Relaxed structures from a DFT study of interstitial Mg in ScAl7N8 (Cm)

They can include metastable forms and reference structures, such as a clean host or a free molecule. Learned potentials proposed many of the starting structures, and made any amorphous part.

A periodic cell (Al56MgN64Sc8, charge -2), relaxed in r2SCAN:
129
Lattice="-10.0372 -6.3218 -0.0035 10.0372 -6.3218 0.0035 0.0141 -6.3218 10.9645" pbc="T T T"
Al 0.013 -9.485 0.022
N 1.981 -9.47 0.007
Al 4.939 -6.291 0.017
Sc 0.061 -0.199 0.007
Sc -0.142 -6.115 0.102
N -2.968 -3.165 0.084
Al -7.524 -7.873 0.839
Al -2.465 -11.057 0.911
Al 2.556 -11.045 0.925
Al -2.507 -7.971 0.902
Al 2.522 -7.877 0.922
Al 2.411 -4.744 0.928
N 0.496 -4.294 0.93
N -0.575 -10.991 0.953
N -0.603 -7.967 0.952
N -5.64 -7.821 1.028
N 4.429 -7.821 1.002
Al 7.283 -7.73 1.009
Al -2.808 -5.086 0.977
N 4.378 -4.87 1.042
N -5.581 -4.836 0.99
Mg -1.189 -3.348 1.216
N -0.976 -1.381 1.257
Al 0.002 -11.056 2.71
N 1.924 -11.069 2.738
N -8.141 -7.942 2.729
Al -4.986 -7.893 2.733
N -3.074 -7.895 2.749
Al 0.02 -7.927 2.709
Al 0.229 -4.754 2.748
Al 5.028 -4.778 2.749
Al -0.004 -14.176 2.775
N -3.08 -11.098 2.753
Al 4.939 -11.104 2.787
N 1.936 -7.923 2.754
Al 4.958 -7.909 2.79
N -3.231 -4.796 2.846
N 6.821 -7.907 2.86
N 2.084 -4.749 2.912
N -0.709 -3.224 3.417
N -0.623 -9.483 3.537
N -5.701 -6.363 3.55
Al 2.469 -12.677 3.621
Al -2.511 -9.497 3.628
Al 2.527 -9.504 3.647
Al -2.397 -6.327 3.627
N -0.473 -6.32 3.645
N 4.401 -6.341 3.589
Al -2.446 -12.657 3.662
N -0.524 -12.618 3.732
Al -7.41 -9.47 3.671
N -5.501 -9.474 3.682
N 4.423 -9.508 3.676
Al 7.423 -9.517 3.667
Al 2.543 -6.351 3.683
Sc -4.979 -6.363 5.439
Sc -0.016 -3.171 5.402
Al 0.038 -12.655 5.535
N 1.977 -12.671 5.483
Sc -4.994 -12.64 5.486
N -2.93 -12.647 5.501
N -7.982 -9.472 5.478
Al -4.957 -9.485 5.514
N -3.001 -9.496 5.507
Sc -0.019 -9.499 5.485
N 2.054 -9.508 5.472
Al 5.046 -9.511 5.497
N 7.009 -9.508 5.514
N -2.9 -6.356 5.472
Al 0.058 -6.337 5.511
N 1.998 -6.339 5.516
Al -2.437 -14.226 6.414
Al 2.551 -14.246 6.433
Al 2.567 -11.093 6.378
Al 7.61 -11.108 6.415
Al -7.488 -11.043 6.413
N 4.452 -11.022 6.417
N 4.452 -8.011 6.417
Al 2.571 -7.929 6.386
N -0.545 -4.825 6.444
N -0.558 -14.169 6.464
N -0.572 -11.179 6.483
Al -2.447 -11.088 6.453
N -5.6 -10.961 6.46
N -5.591 -8.002 6.47
Al -2.428 -7.906 6.451
N -0.55 -7.814 6.484
Al -4.918 -14.235 8.16
N -3.031 -14.247 8.194
N 1.93 -14.222 8.229
N -8.107 -11.073 8.21
Al 0.063 -11.114 8.226
N 1.98 -11.1 8.181
Al 5.119 -11.109 8.168
N 7.007 -11.099 8.202
Al -4.986 -11.047 8.219
Al -4.977 -7.937 8.233
N 2 -7.914 8.179
Al 0.021 -4.765 8.239
Al 0.019 -14.217 8.26
N -3.079 -11.053 8.26
N -3.062 -7.952 8.26
Al 0.082 -7.897 8.266
Al 2.75 -9.514 8.915
N 4.588 -9.51 8.866
N -5.653 -9.496 9.018
N -0.621 -6.332 9.03
Al -2.473 -15.83 9.144
N -0.539 -15.816 9.139
Al 2.497 -15.811 9.12
N -5.557 -12.663 9.051
Al -2.523 -12.671 9.116
Al 2.563 -12.66 9.144
N 4.483 -12.656 9.11
Al 7.542 -12.664 9.137
Al -7.454 -12.646 9.085
N -0.626 -12.644 9.065
N -0.479 -9.535 9.086
Al -2.385 -9.511 9.199
Al 0.725 -9.234 10.64
N 2.589 -9.516 10.742
N -3.006 -15.844 10.947
N -3.265 -12.835 10.863
Al -5.157 -12.71 10.933
N 2.07 -12.69 10.937
N 6.872 -12.577 10.928
N -7.82 -12.547 10.909
Sc 4.834 -9.519 10.936
Sc 5.012 -15.804 10.96

A periodic cell (Al56MgN64Sc8, charge -1, atomic moments summing to 0.5 μB), relaxed in r2SCAN:
129
Lattice="-10.0372 -6.3218 -0.0035 10.0372 -6.3218 0.0035 0.0141 -6.3218 10.9645" pbc="T T T"
Al 0.016 -9.484 0.024
N 1.985 -9.484 0.018
Al 4.969 -6.301 0.032
Sc -0.163 -6.138 0.111
N -2.977 -3.214 0.079
Al -2.477 -11.056 0.927
Al 2.548 -11.057 0.941
Al -2.5 -7.978 0.908
Al -7.439 -7.852 0.934
Al 2.525 -7.869 0.93
Al 7.424 -7.818 0.928
Al -2.886 -5.153 0.889
Al 2.368 -4.725 0.942
N -0.583 -11.002 0.97
N -0.6 -7.99 0.965
N 4.429 -7.821 1.002
N -5.557 -4.86 0.983
N 4.373 -4.856 1.02
N 0.437 -4.355 1.012
N -0.721 -1.696 1.027
N -5.605 -7.82 1.055
Mg -1.31 -3.573 1.426
Al 0.018 -11.06 2.724
Al -10.019 -7.911 2.743
N -8.123 -7.945 2.742
Al 0.032 -7.937 2.721
Al 5.023 -4.773 2.746
N -3.082 -11.093 2.755
N 1.938 -11.066 2.75
Al 4.973 -11.099 2.785
Al -4.958 -7.886 2.763
N -3.058 -7.892 2.754
N 1.946 -7.925 2.761
Al 5.03 -7.908 2.758
N 6.934 -7.914 2.778
N -3.184 -4.773 2.808
Al 0.302 -4.785 2.831
N 2.142 -4.754 2.934
N -0.695 -3.241 3.45
N -0.617 -9.498 3.544
Al 2.485 -12.668 3.642
Al -2.506 -9.497 3.637
N 4.453 -6.36 3.583
N -5.682 -6.35 3.56
Al -2.383 -6.32 3.621
N -0.528 -12.661 3.67
Al -2.451 -12.65 3.66
Al -7.383 -9.47 3.698
N -5.485 -9.469 3.693
Al 2.555 -9.495 3.655
N 4.466 -9.494 3.669
Al 7.425 -9.514 3.705
Al 2.587 -6.372 3.692
N -0.46 -6.331 3.663
Sc -0.007 -3.163 5.429
N -2.924 -12.655 5.49
Al 0.03 -12.661 5.518
N 1.971 -12.665 5.491
Sc -4.992 -12.645 5.502
N -7.976 -9.469 5.492
Al -4.949 -9.482 5.527
N -2.998 -9.495 5.512
Sc -0.01 -9.495 5.492
N 2.064 -9.507 5.475
Al 5.035 -9.51 5.511
N 6.998 -9.505 5.523
Sc -4.977 -6.35 5.46
N -2.9 -6.349 5.468
Al 0.066 -6.343 5.527
N 2.012 -6.341 5.52
Al -2.446 -14.229 6.422
Al 2.554 -14.238 6.444
Al -2.447 -11.089 6.448
Al 2.556 -11.082 6.409
Al 7.6 -11.106 6.424
Al -7.482 -11.047 6.422
N 4.44 -11.013 6.441
N 4.449 -8.015 6.436
Al 2.57 -7.933 6.402
N -0.552 -4.822 6.443
N -0.567 -14.161 6.469
N -0.57 -11.18 6.48
N -5.598 -10.96 6.463
N -5.59 -7.997 6.477
Al -2.43 -7.904 6.451
N -0.552 -7.817 6.495
N -3.057 -14.265 8.192
N 1.931 -14.217 8.239
Al -10.018 -11.069 8.223
N -8.113 -11.073 8.223
Al -4.996 -11.052 8.223
Al 0.05 -11.11 8.243
N 1.963 -11.088 8.218
Al 5.084 -11.091 8.197
N 6.98 -11.087 8.211
Al -4.98 -7.935 8.24
N 1.975 -7.905 8.184
Al 5.087 -7.932 8.188
Al 0.021 -14.208 8.264
N -3.088 -11.069 8.251
N -3.066 -7.956 8.264
Al 0.069 -7.894 8.28
N 4.502 -9.51 8.932
N -5.655 -9.497 9.023
Al 2.649 -9.482 9.003
N -0.639 -6.306 9.007
Al -2.472 -15.83 9.145
N -0.542 -15.812 9.145
Al 2.497 -15.809 9.124
Al -7.477 -12.657 9.09
N -5.591 -12.665 9.057
Al -2.528 -12.69 9.1
N 4.493 -12.657 9.133
Al 7.526 -12.658 9.121
N -0.638 -12.648 9.066
N -0.501 -9.525 9.125
Al 2.563 -12.656 9.164
Al -2.404 -9.531 9.193
N -3.304 -12.912 10.816
N 2.389 -9.392 10.842
Al 0.472 -9.213 10.781
Al -5.167 -12.73 10.916
N 2.064 -12.678 10.95
N -7.867 -12.598 10.947
Sc 0.052 -6.415 10.921
N -3.004 -15.86 10.954
Sc 4.999 -15.803 10.963
N 6.945 -12.618 10.954
Sc 4.875 -9.505 10.958

A periodic cell (Al28MgN32Sc4), relaxed in r2SCAN:
65
Lattice="-5.0116 6.3218 5.4805 5.0116 6.3218 -5.4805 -5.0257 6.3218 -5.484" pbc="T T T"
Al 0.264 11.074 -8.18
N -0.7 9.536 -7.488
Al -2.398 12.595 -7.375
N -0.482 12.613 -7.38
Al -2.637 9.442 -7.205
N -2.79 12.479 -5.57
N -2.84 6.372 -5.486
N 1.842 6.412 -5.538
Al -0.158 6.469 -5.532
Sc 0.027 9.484 -5.524
N 2.098 9.477 -5.49
Al -0.091 12.575 -5.48
Al -4.605 15.53 -5.531
Sc -4.96 18.868 -5.492
Al -5.026 9.481 -5.423
N -3.086 9.453 -5.409
Sc -4.912 12.847 -5.445
Al -2.58 14.155 -4.665
Al 2.563 7.893 -4.576
N -5.589 7.92 -4.541
Al -2.464 7.924 -4.484
N -0.599 7.892 -4.457
N -5.587 11.025 -4.545
Al -2.448 11.016 -4.523
N -0.573 11.073 -4.479
N -4.96 17.118 -4.514
N -5.961 14.326 -4.415
N 1.932 4.693 -2.789
Al -4.936 7.888 -2.788
N 1.985 7.867 -2.77
Al -4.961 11.058 -2.797
Al -5.023 14.234 -2.793
N -3.098 14.245 -2.751
N -2.875 4.738 -2.666
N -3.042 7.918 -2.682
Al 0.073 7.913 -2.69
N -3.068 11.05 -2.721
Al 0.027 11.051 -2.725
Al -0.05 4.766 -2.607
N -5.567 9.463 -2.091
Al -7.429 9.496 -1.988
N -0.584 6.361 -1.88
Al -7.473 12.641 -1.865
Al -2.533 12.647 -1.861
N -0.652 12.607 -1.914
N -5.575 12.651 -1.878
Al -2.395 3.119 -1.82
N -0.507 3.132 -1.804
Al -2.449 6.354 -1.784
Al -2.43 9.508 -1.752
N -0.498 9.491 -1.789
Sc -5.366 9.42 -0.078
N -7.566 9.6 -0.109
N -3.158 6.255 -0.025
N -3.1 9.54 0.06
Al -2.44 4.748 0.901
Al -2.766 7.791 0.929
Al -7.479 11.125 0.944
Al -3.496 11.186 0.852
N -5.621 7.731 0.999
N -5.404 11.238 1.011
Mg -1.546 9.85 1.514
N -3.07 4.765 2.712
Al -5.05 7.847 2.762
N -3.168 7.884 2.806

A periodic cell (Al28MgN32Sc4), relaxed in r2SCAN:
65
Lattice="-5.0116 6.3218 5.4805 5.0116 6.3218 -5.4805 -5.0257 6.3218 -5.484" pbc="T T T"
Sc 0.015 12.587 -10.88
Al 0.042 11.178 -7.711
N -0.629 9.388 -7.498
Al -2.491 9.473 -7.316
Al -2.506 12.713 -7.305
N -0.667 12.868 -7.349
Al 0.078 6.37 -5.453
N 1.998 6.358 -5.468
Al -4.98 9.484 -5.481
N -3.039 9.487 -5.476
N 2.134 9.473 -5.473
Sc 0.045 9.644 -5.528
Al 0.113 12.422 -5.549
N -2.996 12.643 -5.488
N -2.654 15.785 -5.406
Al -2.439 7.898 -4.578
Al -2.276 14.096 -4.578
N -0.583 7.832 -4.538
Al 2.562 7.938 -4.529
N -5.596 8.001 -4.544
N -5.577 10.983 -4.519
Al -2.501 11.085 -4.544
N -5.618 14.365 -4.459
N -0.678 11.158 -4.358
N -5.655 17.244 -4.434
Mg -4.108 15.888 -3.945
N -3.025 4.679 -2.839
N -3.11 7.877 -2.774
Al -0.009 7.9 -2.783
Al -5.012 7.965 -2.798
Al -4.999 11.054 -2.762
N -3.101 14.261 -2.781
Al 0.062 4.755 -2.713
N 1.946 4.766 -2.668
N 1.884 7.938 -2.733
N -3.124 11.094 -2.732
Al 0.002 11.071 -2.689
Al -5.082 14.098 -2.655
N -0.635 6.32 -1.974
N -5.6 9.513 -1.985
Al -2.57 9.479 -1.981
N -0.495 3.147 -1.85
Al -2.519 6.287 -1.854
N -0.651 9.463 -1.886
N -0.616 12.64 -1.856
Al -2.386 3.165 -1.787
Al -7.494 9.477 -1.82
Al -7.479 12.604 -1.808
N -5.569 12.571 -1.795
Al -2.492 12.655 -1.834
Al -0.918 9.492 -0.084
N -2.892 6.324 0.034
Sc -0.052 6.366 -0.021
Sc -5.067 9.414 -0.023
N -2.852 9.477 -0.022
N -7.927 12.63 0
Al -2.434 4.711 0.944
Al -7.247 11.147 0.886
N -5.428 7.683 0.987
Al -2.54 7.845 1.019
Al -2.536 11.138 1.021
N -5.402 11.168 0.973
N -3.087 4.734 2.772
Al -4.954 7.841 2.775
N -3.063 7.864 2.809

A periodic cell (Al28MgN32Sc4, charge -2), relaxed in r2SCAN:
65
Lattice="-5.0116 6.3218 5.4805 5.0116 6.3218 -5.4805 -5.0257 6.3218 -5.484" pbc="T T T"
Al -0.045 11.019 -8.246
N -0.67 9.47 -7.402
N -0.592 12.637 -7.359
Al -2.559 9.483 -7.292
Al -2.473 12.671 -7.326
Al -4.124 16.21 -5.697
N 1.946 6.341 -5.482
N -2.874 6.379 -5.47
Al -5.016 9.478 -5.477
Sc -0.015 9.514 -5.455
N 2.051 9.489 -5.515
Al -0.125 12.584 -5.482
N -2.84 12.661 -5.493
Al 0.042 6.376 -5.447
N -3.062 9.511 -5.449
Sc -4.969 12.853 -5.441
Al 2.548 7.918 -4.592
N -5.625 7.951 -4.581
N -5.579 11.016 -4.621
Al -2.469 14.259 -4.575
N -0.587 7.836 -4.5
Al -2.469 7.931 -4.549
Al -2.474 11.091 -4.527
N -5.78 17.22 -4.45
N -0.613 11.136 -4.432
N -6.184 13.857 -4.199
N -3.115 4.742 -2.785
Al -5.028 7.862 -2.837
N -3.17 7.857 -2.794
N 1.924 7.934 -2.752
Al -5.051 11.11 -2.835
N -3.187 11.12 -2.78
Al -5.099 14.223 -2.763
N -3.14 14.255 -2.767
N 1.893 4.768 -2.656
Al -0.041 7.929 -2.713
Al 0.014 4.8 -2.631
Al 0.035 11.023 -2.588
N -5.531 9.476 -2.09
N -0.871 9.437 -2.042
Al -2.709 9.494 -1.965
Al -7.385 9.55 -2.01
Al -2.505 3.177 -1.859
N -0.692 6.364 -1.875
N -0.74 12.639 -1.942
Al -2.585 12.651 -1.861
N -0.609 3.194 -1.828
Al -2.587 6.337 -1.843
N -5.541 12.621 -1.766
Al -7.452 12.661 -1.833
N -3.246 6.239 -0.087
Sc 0.016 12.472 -0.062
N -3.084 9.438 -0.007
Sc -5.205 9.53 -0.032
N -7.344 9.622 -0.005
Mg -1.135 9.083 0.062
Al -2.433 4.79 0.828
N -5.498 7.782 1.019
Al -2.634 11.07 0.973
Al -7.277 11.252 0.991
Al -2.97 7.719 1.074
N -5.433 11.26 1.082
N -2.981 4.811 2.623
Al -5.11 7.885 2.833
N -3.264 7.9 2.938

A periodic cell (Al28MgN32Sc4, charge -2), relaxed in r2SCAN:
65
Lattice="-5.0116 6.3218 5.4805 5.0116 6.3218 -5.4805 -5.0257 6.3218 -5.484" pbc="T T T"
N -0.729 11.061 -9.516
Al -0.065 11.204 -7.718
N -0.654 9.362 -7.368
Al -2.507 9.466 -7.255
Al -2.549 12.715 -7.244
N -0.725 12.921 -7.191
Al 0.078 6.34 -5.487
N 1.982 6.343 -5.458
Al -5.007 9.442 -5.451
N 2.135 9.462 -5.462
Sc 0.044 9.644 -5.453
Al 0.128 12.441 -5.494
N -3.064 9.471 -5.421
N -3.046 12.645 -5.428
N -2.513 15.756 -5.38
Sc -4.998 18.699 -5.42
N -0.596 7.779 -4.582
Al -2.462 7.863 -4.559
N -5.604 7.936 -4.547
Al 2.573 7.909 -4.529
N -5.585 10.981 -4.53
Al -2.503 11.082 -4.504
Al -2.258 14.08 -4.537
N -5.581 14.478 -4.478
N -0.674 11.18 -4.305
Mg -4.12 15.957 -4.016
N -2.985 4.641 -2.844
N -3.185 7.805 -2.768
Al -0.046 7.825 -2.83
Al -5.07 7.917 -2.792
Al -5.01 11.05 -2.776
N -3.119 14.262 -2.768
Al 0.029 4.729 -2.684
N 1.858 7.918 -2.727
N -3.146 11.08 -2.712
Al -5.085 14.144 -2.655
N 1.89 4.759 -2.583
Al -0.04 11.025 -2.536
N -0.805 9.302 -2.083
N -0.669 6.284 -1.968
Al -2.636 9.418 -1.977
N -5.609 9.509 -2.011
N -0.659 12.71 -1.885
Al -2.399 3.144 -1.787
N -0.506 3.13 -1.824
Al -2.567 6.241 -1.836
Al -7.514 9.475 -1.802
Al -7.488 12.6 -1.816
N -5.573 12.575 -1.83
Al -2.499 12.65 -1.822
Al -0.743 9.716 -0.262
Sc -0.111 6.409 -0.004
Sc -5.087 9.387 -0.031
N -2.82 9.54 -0.021
N -7.908 12.603 -0.002
N -2.846 6.365 0.074
Al -7.207 11.135 0.893
Al -2.442 4.715 0.954
N -5.406 7.691 1.021
Al -2.461 7.944 1.004
N -5.366 11.155 0.982
Al -2.547 11.137 1.099
N -3.087 4.726 2.767
Al -4.939 7.85 2.79
N -3.043 7.885 2.806

A periodic cell (Al28MgN32Sc4, charge -1, atomic moments summing to 0.5 μB), relaxed in r2SCAN:
65
Lattice="-5.0116 6.3218 5.4805 5.0116 6.3218 -5.4805 -5.0257 6.3218 -5.484" pbc="T T T"
Al -0.035 11.075 -8.273
N -0.601 9.481 -7.509
Al 2.356 9.499 -7.508
Al -2.453 12.599 -7.258
Al -2.544 9.451 -7.237
N -0.546 12.574 -7.195
N 2.171 9.458 -5.554
N -2.923 6.348 -5.483
Sc -0.088 9.467 -5.522
Sc -5.018 12.523 -5.467
N -2.927 12.604 -5.446
Al -4.987 15.827 -5.444
N -3.03 15.796 -5.435
N -2.39 9.494 -5.329
N -5.585 14.28 -4.557
N -5.598 17.347 -4.553
Al -2.216 7.777 -4.544
Al 2.469 7.846 -4.477
Al -2.202 11.17 -4.493
N -0.354 11.172 -4.452
Al -2.451 14.188 -4.532
N -0.368 7.751 -4.441
N -5.631 10.884 -4.44
Mg -4.108 9.423 -4.251
N -5.752 8.002 -4.183
N -3.18 4.818 -2.784
Al -0.012 4.807 -2.8
N -3.098 7.96 -2.774
N -3.116 11.004 -2.774
Al -5.027 14.227 -2.793
N -3.155 14.169 -2.777
N 1.919 4.738 -2.704
Al 0.075 7.876 -2.658
Al 0.118 11.032 -2.688
N 1.944 7.869 -2.621
Al -5.076 11.106 -2.644
Al -5.071 7.833 -2.534
N -0.842 3.276 -2.261
N -0.64 12.525 -2.009
Al -2.52 6.324 -1.858
N -0.65 6.329 -1.93
Al -7.48 9.463 -1.784
N -5.588 9.494 -1.813
Al -2.417 9.496 -1.792
N -0.513 9.462 -1.813
Al -7.475 12.667 -1.809
N -5.561 12.691 -1.81
Al -2.475 12.658 -1.831
Al -0.76 2.832 -0.411
Sc -0.046 0.27 -0.05
N -2.976 6.325 0
N -2.936 9.469 0.012
Al -4.919 12.628 -0.008
N -3.027 12.587 0.008
Al -4.891 6.327 0.079
Sc -5.011 9.478 0.142
Al -2.43 7.909 0.946
Al -2.426 11.036 0.948
Al -7.501 11.102 0.92
N -5.62 11.228 0.926
Al -2.485 4.713 0.962
N -5.587 7.754 1.013
N -3.061 7.883 2.741
N -3.002 4.721 2.805
Al -5.02 7.895 2.869

A periodic cell (Al28MgN32Sc4, charge -1, atomic moments summing to 0.5 μB), relaxed in r2SCAN:
65
Lattice="-5.0116 6.3218 5.4805 5.0116 6.3218 -5.4805 -5.0257 6.3218 -5.484" pbc="T T T"
Al 0.265 11.054 -8.184
N -0.679 9.498 -7.537
Al -2.39 12.599 -7.393
N -0.476 12.613 -7.408
Al -2.617 9.434 -7.22
Sc 0.023 9.466 -5.559
N -2.727 12.477 -5.599
N -2.842 6.372 -5.476
N 1.844 6.41 -5.521
Al -0.165 6.474 -5.531
N 2.089 9.488 -5.465
Al -0.138 12.567 -5.49
Al -4.631 15.495 -5.529
Sc -4.953 18.865 -5.484
Al -5.008 9.483 -5.42
N -3.067 9.454 -5.413
Sc -4.906 12.826 -5.378
Al 2.562 7.901 -4.576
Al -2.631 14.122 -4.588
N -5.587 7.924 -4.546
Al -2.456 7.924 -4.477
N -5.613 10.998 -4.547
Al -2.441 11.028 -4.522
N -0.565 11.051 -4.484
N -4.949 17.11 -4.522
N -0.593 7.896 -4.449
Al -4.92 14.148 -2.956
N 1.937 4.695 -2.798
Al -4.938 7.904 -2.79
N 1.989 7.874 -2.774
Al -4.944 11.112 -2.817
N -2.874 4.744 -2.659
N -3.044 7.922 -2.681
Al 0.074 7.91 -2.67
Al 0.031 11.046 -2.728
N -3.045 11.052 -2.713
Al -0.043 4.782 -2.601
N -2.981 14.283 -2.641
N -5.563 9.488 -2.099
Al -7.428 9.502 -1.984
N -0.585 6.364 -1.883
N -0.635 12.593 -1.901
Al -7.469 12.657 -1.865
N -5.583 12.665 -1.862
Al -2.362 3.153 -1.773
N -0.48 3.155 -1.787
Al -2.444 6.36 -1.774
N -0.504 9.496 -1.793
Al -2.514 12.652 -1.838
Al -2.433 9.509 -1.746
Sc -5.397 9.417 -0.076
N -7.584 9.578 -0.107
N -3.195 6.246 -0.031
N -3.143 9.559 0.044
Al -2.459 4.757 0.911
Al -2.833 7.802 0.912
Al -7.505 11.108 0.946
Al -3.513 11.184 0.852
N -5.616 7.728 1.007
N -1.026 8.03 0.984
N -5.416 11.237 1.016
Mg -1.554 9.848 1.498
N -3.071 4.773 2.723
Al -5.073 7.851 2.775
N -3.188 7.885 2.807

A periodic cell (Al28MgN32Sc4, charge -1, atomic moments summing to 0.5 μB), relaxed in r2SCAN:
65
Lattice="-5.0116 6.3218 5.4805 5.0116 6.3218 -5.4805 -5.0257 6.3218 -5.484" pbc="T T T"
Al 0.082 10.986 -8.104
N -0.582 9.415 -7.368
Al -2.466 9.467 -7.314
N -0.554 12.548 -7.253
Al -2.425 12.585 -7.274
N -3.189 9.588 -5.572
N 2.188 9.443 -5.494
N -2.93 12.614 -5.462
N -2.864 6.394 -5.373
Sc 0.021 9.191 -5.36
Al -4.885 15.788 -5.406
N -2.964 15.775 -5.437
Al -1.055 6.828 -4.636
N -5.608 10.956 -4.583
Al -2.381 11.003 -4.578
Al -2.402 14.172 -4.559
Al 2.51 7.867 -4.529
N -5.373 8.016 -4.469
N -0.496 11.094 -4.534
N -5.545 14.31 -4.529
Al -3.126 8.131 -4.352
N -5.413 17.236 -4.396
N -1.362 8.457 -3.86
Al -4.946 10.98 -2.866
N 1.988 4.738 -2.772
Al 0.082 4.779 -2.781
N -3.003 11.012 -2.752
Al 0.137 11.048 -2.779
Al -4.949 14.198 -2.757
N -3.034 4.704 -2.671
Al 0.122 8.031 -2.741
N -3.007 14.188 -2.742
Al -5.144 7.871 -2.601
N 2.098 7.877 -2.643
N -3.329 7.86 -2.452
N -5.521 12.557 -2.114
N -0.417 12.655 -2.051
N -0.597 6.373 -2.033
Al -2.247 12.605 -1.989
N -0.508 3.157 -1.933
Al -2.293 9.384 -1.94
N -5.633 9.526 -1.912
Al -2.408 3.121 -1.835
Al -2.515 6.32 -1.802
Al -7.481 9.51 -1.81
Al -7.369 12.652 -1.849
N -0.373 9.573 -1.694
Mg -4.356 12.387 -0.471
Al -0.052 3.198 -0.091
N -2.417 12.562 -0.066
Al -4.922 6.264 0.028
N -2.974 6.3 0.049
Sc 0.021 6.313 -0.04
Sc -4.963 9.506 -0.005
N -2.873 9.502 -0.016
Sc -0.097 12.593 -0.023
Al -2.439 4.699 0.943
N -5.53 7.8 0.931
Al -2.398 7.918 0.925
Al -7.545 11.009 0.988
Al -2.252 10.97 0.96
N -5.631 11.246 0.955
Al -4.874 7.906 2.676
N -2.996 7.901 2.736
N -3.004 4.744 2.766

A periodic cell (Al28MgN32Sc4, charge +2), relaxed in HSE06:
65
Lattice="-5.0116 6.3218 5.4805 5.0116 6.3218 -5.4805 -5.0257 6.3218 -5.484" pbc="T T T"
Al -0.1 11.163 -8.115
N -0.587 9.482 -7.436
Al -2.497 9.482 -7.302
Al -2.464 12.693 -7.281
N -0.55 12.709 -7.26
N 2.001 6.36 -5.481
N -3.024 9.482 -5.466
Sc 0.009 9.482 -5.47
N 2.069 9.482 -5.48
Sc -5.014 12.687 -5.47
N -2.942 12.657 -5.474
Sc -5.013 18.921 -5.47
Al 0.08 6.354 -5.44
Al -4.979 9.482 -5.447
N -2.61 15.804 -5.394
Al -2.462 7.884 -4.566
Al -2.462 11.08 -4.566
Al -2.254 14.113 -4.555
N -0.582 7.818 -4.506
Al 2.566 7.937 -4.526
N -5.593 7.966 -4.522
N -5.593 10.998 -4.521
N -0.581 11.146 -4.507
N -5.651 14.359 -4.456
N -5.651 17.249 -4.456
Mg -4.062 15.804 -4.017
N -3.123 4.69 -2.791
Al -4.996 7.921 -2.766
N -3.106 7.866 -2.772
Al -4.996 11.042 -2.766
N -3.106 11.098 -2.772
N -3.123 14.274 -2.791
Al 0.073 4.77 -2.671
N 1.973 4.772 -2.667
Al 0.015 7.886 -2.741
N 1.931 7.914 -2.709
Al 0.015 11.078 -2.742
Al -5.111 14.123 -2.635
N -5.577 9.482 -1.968
Al -2.585 9.482 -2.005
Al -2.51 6.306 -1.859
N -0.629 6.327 -1.912
N -0.654 9.482 -1.915
N -0.629 12.637 -1.912
Al -2.51 12.658 -1.859
Al -2.402 3.16 -1.787
N -0.505 3.16 -1.818
Al -7.481 9.482 -1.814
Al -7.475 12.593 -1.8
N -5.562 12.576 -1.779
Al -0.933 9.482 -0.108
Al -4.932 6.288 0.04
N -3.011 6.282 0
Sc -5.075 9.482 -0.009
N -2.856 9.482 -0.035
N -7.953 12.629 0.007
Al -7.265 11.173 0.925
Al -2.446 4.704 0.955
N -5.418 7.773 1.025
Al -2.574 7.826 1.001
Al -2.574 11.138 1.001
N -5.418 11.191 1.025
N -3.081 4.729 2.771
Al -4.939 7.873 2.809
N -3.039 7.87 2.814

A periodic cell (Al28MgN32Sc4), relaxed in HSE06:
65
Lattice="-5.0116 6.3218 5.4805 5.0116 6.3218 -5.4805 -5.0257 6.3218 -5.484" pbc="T T T"
Al 0.013 11.05 -8.235
N -0.699 9.428 -7.48
N -0.632 12.636 -7.415
Al -2.52 12.659 -7.324
Al -2.658 9.497 -7.223
Al -4.647 15.932 -5.585
N -2.754 15.953 -5.58
N -2.937 6.365 -5.501
N 1.969 6.354 -5.452
Sc -0.011 9.531 -5.506
N 2.057 9.472 -5.467
N -2.914 12.621 -5.496
Al -0.311 12.552 -5.519
Sc -5.008 6.308 -5.441
Al 0.027 6.368 -5.44
Al -5.027 9.518 -5.429
N -3.094 9.486 -5.411
Al -2.471 7.915 -4.521
N -0.585 7.87 -4.503
Al 2.546 7.93 -4.537
N -5.612 7.99 -4.518
N -5.607 11.023 -4.502
Al -2.556 11.076 -4.495
Al -2.68 14.248 -4.521
N -5.674 17.208 -4.534
N -0.703 11.077 -4.445
N -4.645 14.534 -4.406
N -3.09 4.7 -2.791
Al -4.99 7.914 -2.757
N 1.921 4.749 -2.72
Al 0.022 4.805 -2.681
N -3.082 7.906 -2.712
Al 0.005 7.9 -2.726
N 1.912 7.917 -2.736
N -3.075 11.041 -2.659
Al -4.972 11.062 -2.74
Al 0.03 11.077 -2.748
Al -4.699 14.198 -2.588
N -2.848 14.218 -2.56
Al -7.448 9.523 -1.955
N -5.591 9.483 -1.997
N -0.661 6.352 -1.889
N -0.562 12.607 -1.875
Al -7.443 12.698 -1.883
Al -2.386 3.2 -1.782
N -0.504 3.213 -1.796
Al -2.565 6.29 -1.849
N -0.494 9.491 -1.788
Al -2.425 12.595 -1.782
N -5.503 12.664 -1.815
Al -2.442 9.451 -1.745
N -3.44 6.007 -0.18
Sc -5.182 9.498 -0.001
Sc -0.176 6.505 0.106
N -3.054 9.444 0.077
Al -3.021 7.517 0.78
Al -2.485 4.753 0.909
Al -2.615 11.112 0.917
Al -7.39 11.166 0.931
N -5.58 7.779 0.986
N -5.532 11.219 1.026
Mg -1.409 8.985 1.524
N -3.071 4.791 2.717
Al -5.077 7.898 2.782
N -3.157 7.938 2.762
